Relaxed crystal structures

Ti3RuGa2Ge3 (Pmmm), relaxed in r2SCAN:
{"group": "Pmmm", "cell": {"a": 3.615, "b": 3.77, "c": 10.674}, "sites": [["Ti", "1a", 0, 0, 0], ["Ti", "2s", 0.5, 0, 0.246], ["Ru", "1f", 0.5, 0.5, 0], ["Ga", "2r", 0, 0.5, 0.3883], ["Ge", "1d", 0.5, 0, 0.5], ["Ge", "2r", 0, 0.5, 0.1678]]}

Ti3RuGa2Ge3 (Amm2), relaxed in r2SCAN:
{"group": "Amm2", "cell": {"a": 3.759, "b": 11.986, "c": 6.308}, "sites": [["Ru", "2a", 0, 0, 0], ["Ti", "2a", 0, 0, 0.5553], ["Ti", "4d", 0, 0.2941, 0.6774], ["Ge", "2b", 0.5, 0, 0.2478], ["Ga", "4e", 0.5, 0.1186, 0.8533], ["Ge", "4e", 0.5, 0.3235, -0.0259]]}

Ti3RuGa2Ge3 (P-421m), relaxed in r2SCAN:
{"group": "P-42_1m", "cell": {"a": 6.509, "c": 14.329}, "sites": [["Ti", "4e", 0.1663, 0.6663, -0.0019], ["Ti", "4e", 0.1633, 0.6633, 0.264], ["Ti", "4e", 0.1706, 0.6706, 0.74], ["Ga", "4e", 0.1662, 0.6662, 0.5077], ["Ga", "4d", 0, 0, 0.1137], ["Ge", "4e", 0.3631, 0.8631, 0.131], ["Ge", "4e", 0.3656, 0.8656, 0.8705], ["Ge", "4d", 0, 0, 0.3501], ["Ru", "4e", 0.3498, 0.8498, 0.3857]]}

Ti2GaGe2 (P4/mbm), relaxed in r2SCAN:
{"group": "P4/mbm", "cell": {"a": 6.685, "c": 3.607}, "sites": [["Ti", "4h", 0.162, 0.662, 0.5], ["Ga", "2a", 0, 0, 0], ["Ge", "4g", 0.3615, 0.8615, 0]]}

Ti3RuGa2Ge3 (I4mm), relaxed in r2SCAN:
{"group": "I4mm", "cell": {"a": 3.104, "c": 28.736}, "sites": [["Ru", "2a", 0, 0, 0], ["Ga", "2a", 0, 0, 0.549], ["Ti", "2a", 0, 0, 0.11], ["Ge", "2a", 0, 0, 0.6704], ["Ti", "2a", 0, 0, 0.2309], ["Ge", "2a", 0, 0, 0.7851], ["Ge", "2a", 0, 0, 0.3382], ["Ti", "2a", 0, 0, 0.8918], ["Ga", "2a", 0, 0, 0.4526]]}

Ti3RuGa2Ge3 (P1), relaxed in r2SCAN:
{"group": "P1", "cell": {"a": 6.571, "b": 6.66, "c": 26.791, "alpha": 89.83, "beta": 90.07, "gamma": 90.12}, "sites": [["Ti", "1a", 0.335, 0.01, 0], ["Ti", "1a", 0.8346, 0.5042, 0.0011], ["Ge", "1a", 0.9649, 0.1314, -0.0036], ["Ge", "1a", 0.4647, 0.3839, -0.0044], ["Ge", "1a", 0.1962, 0.6515, -0.001], ["Ge", "1a", 0.6961, 0.8628, -0.0003], ["Ti", "1a", 0.1635, 0.3386, 0.0577], ["Ti", "1a", 0.6617, 0.1759, 0.0575], ["Ti", "1a", -0.003, 0.8301, 0.0721], ["Ti", "1a", 0.4963, 0.6826, 0.0725], ["Ge", "1a", 0.8204, 0.4708, 0.1004], ["Ge", "1a", 0.3201, 0.042, 0.1002], ["Ti", "1a", 0.1634, 0.3438, 0.929], ["Ti", "1a", 0.6654, 0.1663, 0.9294], ["Ti", "1a", -0.0031, 0.8402, 0.928], ["Ti", "1a", 0.4984, 0.6827, 0.9281], ["Ge", "1a", 0.8278, 0.5035, 0.9054], ["Ge", "1a", 0.3292, 0.0131, 0.9024], ["Ti", "1a", 0.6834, 0.9997, 0.239], ["Ti", "1a", 0.1837, 0.51, 0.2391], ["Ge", "1a", 0.0573, 0.8945, 0.2388], ["Ge", "1a", 0.5569, 0.6156, 0.2389], ["Ge", "1a", 0.8274, 0.3527, 0.2391], ["Ge", "1a", 0.3279, 0.1573, 0.239], ["Ti", "1a", 0.8602, 0.672, 0.1793], ["Ti", "1a", 0.3604, 0.8391, 0.1792], ["Ti", "1a", 0.8615, 0.6736, 0.2986], ["Ti", "1a", 0.3605, 0.8357, 0.2988], ["Ti", "1a", 0.0235, 0.1836, 0.1639], ["Ti", "1a", 0.5237, 0.3281, 0.1639], ["Ti", "1a", 0.0235, 0.1826, 0.315], ["Ti", "1a", 0.523, 0.3259, 0.3149], ["Ge", "1a", 0.2015, 0.5422, 0.1372], ["Ge", "1a", 0.7014, 0.9695, 0.137], ["Ge", "1a", 0.2019, 0.541, 0.3414], ["Ge", "1a", 0.7021, 0.9676, 0.3409], ["Ti", "1a", 0.1671, 0.3349, 0.4223], ["Ti", "1a", 0.672, 0.1683, 0.4211], ["Ti", "1a", -0.002, 0.8284, 0.4022], ["Ti", "1a", 0.5002, 0.68, 0.4049], ["Ge", "1a", 0.823, 0.4616, 0.3752], ["Ge", "1a", 0.3225, 0.0466, 0.3752], ["Ru", "1a", 0.3421, 0.0012, 0.4685], ["Ru", "1a", 0.8436, 0.5094, 0.4683], ["Ge", "1a", 0.9726, 0.1245, 0.4884], ["Ge", "1a", 0.4792, 0.3824, 0.4844], ["Ge", "1a", 0.1951, 0.6601, 0.4806], ["Ge", "1a", 0.7023, 0.8582, 0.4836], ["Ru", "1a", 0.1701, 0.3538, 0.547], ["Ru", "1a", 0.4923, 0.6775, 0.5487], ["Ga", "1a", 0.3439, 0.0199, 0.5614], ["Ga", "1a", 0.8307, 0.5124, 0.5611], ["Ga", "1a", 0.9829, 0.1618, 0.6108], ["Ga", "1a", 0.1845, 0.6633, 0.6054], ["Ga", "1a", 0.4785, 0.369, 0.6062], ["Ga", "1a", 0.6869, 0.8657, 0.6114], ["Ru", "1a", 0.9945, 0.8535, 0.6692], ["Ru", "1a", 0.6742, 0.175, 0.6691], ["Ga", "1a", 0.334, 0.0148, 0.6739], ["Ga", "1a", 0.8355, 0.5137, 0.6739], ["Ga", "1a", 0.9873, 0.1634, 0.7263], ["Ga", "1a", 0.1843, 0.6684, 0.7355], ["Ga", "1a", 0.4878, 0.359, 0.7358], ["Ga", "1a", 0.6814, 0.8642, 0.7263], ["Ru", "1a", 0.1716, 0.3495, 0.7908], ["Ru", "1a", 0.4994, 0.6767, 0.7911], ["Ga", "1a", 0.336, 0.0132, 0.794], ["Ga", "1a", 0.8361, 0.5151, 0.7894], ["Ge", "1a", 0.9494, 0.1647, 0.8528], ["Ga", "1a", 0.185, 0.6549, 0.8521], ["Ga", "1a", 0.476, 0.3733, 0.8536], ["Ge", "1a", 0.7177, 0.8606, 0.8529]]}

Ti3RuGa2Ge3 (P21), relaxed in r2SCAN:
{"group": "P2_1", "cell": {"a": 6.604, "b": 6.682, "c": 13.874, "beta": 100.82}, "sites": [["Ge", "2a", 0.5691, 0.465, 0.0304], ["Ge", "2a", 0.0706, 0.043, 0.0321], ["Ti", "2a", 0.7774, 0.825, 0.0972], ["Ti", "2a", 0.2728, 0.6825, 0.0873], ["Ti", "2a", 0.9469, 0.335, 0.1224], ["Ti", "2a", 0.4434, 0.1779, 0.1261], ["Ti", "2a", 0.1559, 0.0066, 0.2232], ["Ti", "2a", 0.655, 0.4986, 0.2228], ["Ge", "2a", 0.7931, 0.1259, 0.247], ["Ge", "2a", 0.2978, 0.3806, 0.2495], ["Ge", "2a", 0.0263, 0.6504, 0.2383], ["Ge", "2a", 0.5216, 0.8572, 0.238], ["Ru", "2a", 0.0278, 0.3498, 0.3678], ["Ru", "2a", 0.3643, 0.6849, 0.3742], ["Ga", "2a", 0.2124, 0.018, 0.4105], ["Ga", "2a", 0.7219, 0.5385, 0.4093], ["Ga", "2a", 0.8871, 0.1638, 0.5025], ["Ga", "2a", 0.3907, 0.3809, 0.4947]]}

Ti3RuGa2Ge3 (P21), relaxed in r2SCAN:
{"group": "P2_1", "cell": {"a": 6.695, "b": 6.759, "c": 26.519, "beta": 94.01}, "sites": [["Ge", "2a", 0.5661, 0.4577, 0.0186], ["Ge", "2a", 0.0662, 0.025, 0.0186], ["Ti", "2a", 0.7482, 0.8167, 0.0458], ["Ti", "2a", 0.247, 0.6652, 0.0448], ["Ti", "2a", 0.9179, 0.3185, 0.0614], ["Ti", "2a", 0.4203, 0.1629, 0.0608], ["Ti", "2a", 0.1055, -0.007, 0.1195], ["Ti", "2a", 0.6073, 0.4895, 0.1192], ["Ge", "2a", 0.7386, 0.1164, 0.1253], ["Ge", "2a", 0.2393, 0.3694, 0.1223], ["Ge", "2a", 0.9715, 0.6336, 0.1181], ["Ge", "2a", 0.4677, 0.8485, 0.117], ["Ti", "2a", 0.9817, 0.3528, 0.1941], ["Ti", "2a", 0.442, 0.1422, 0.1895], ["Ti", "2a", 0.7805, 0.8032, 0.188], ["Ti", "2a", 0.2961, 0.6677, 0.1895], ["Ge", "2a", 0.1067, -0.0035, 0.2147], ["Ge", "2a", 0.631, 0.468, 0.2138], ["Ge", "2a", 0.8256, 0.156, 0.2731], ["Ge", "2a", 0.0335, 0.6801, 0.2638], ["Ge", "2a", 0.3318, 0.3803, 0.2635], ["Ge", "2a", 0.5602, 0.9004, 0.266], ["Ru", "2a", 0.0506, 0.3831, 0.3225], ["Ru", "2a", 0.3536, 0.6826, 0.3206], ["Ti", "2a", 0.2305, 0.042, 0.3075], ["Ti", "2a", 0.7056, 0.5569, 0.3064], ["Ga", "2a", 0.8743, 0.1867, 0.3835], ["Ga", "2a", 0.063, 0.6951, 0.3764], ["Ga", "2a", 0.379, 0.379, 0.3766], ["Ga", "2a", 0.5672, 0.8799, 0.3816], ["Ru", "2a", 0.8907, 0.8745, 0.4398], ["Ru", "2a", 0.5767, 0.1879, 0.4397], ["Ga", "2a", 0.233, 0.0328, 0.4373], ["Ga", "2a", 0.7345, 0.5311, 0.4369], ["Ga", "2a", 0.9019, 0.1836, 0.4971], ["Ga", "2a", 0.405, 0.3765, 0.5035]]}

Ti3RuGa2Ge3 (P63/mcm), relaxed in r2SCAN:
{"group": "P6_3/mcm", "cell": {"a": 7.718, "c": 5.439}, "sites": [["Ti", "6g", 0.6286, 0, 0.25], ["Ge", "6g", 0.2795, 0, 0.25], ["Ru", "2b", 0, 0, 0], ["Ga", "4d", "1/3", "2/3", 0]]}

Ti3RuGa2Ge3 (Pnma), relaxed in r2SCAN:
{"group": "Pnma", "cell": {"a": 6.345, "b": 11.436, "c": 7.733}, "sites": [["Ti", "4c", 0.0181, 0.25, 0.6696], ["Ti", "8d", 0.0399, 0.5764, 0.6698], ["Ru", "4c", 0.0966, 0.25, 0.0401], ["Ga", "8d", 0.1734, 0.5984, 0.0648], ["Ge", "4c", 0.7332, 0.25, 0.1681], ["Ge", "8d", 0.7661, 0.5821, 0.1187]]}

Ti3RuGa2Ge3 (P21/c), relaxed in r2SCAN:
{"group": "P2_1/c", "cell": {"a": 13.899, "b": 6.452, "c": 6.45, "beta": 89.98}, "sites": [["Ti", "4e", 0.0004, 0.1634, 0.3364], ["Ti", "4e", 0.2696, 0.1576, 0.3414], ["Ti", "4e", 0.2695, 0.6594, 0.1576], ["Ru", "4e", 0.1547, 0, 0], ["Ga", "4e", 0.3454, 0.0028, 0.997], ["Ga", "4e", 0.4149, 0.1479, 0.6438], ["Ge", "4e", 0.1344, 0.1396, 0.6396], ["Ge", "4e", 0.1337, 0.6402, 0.8597], ["Ge", "4e", 0.4097, 0.64, 0.8548]]}
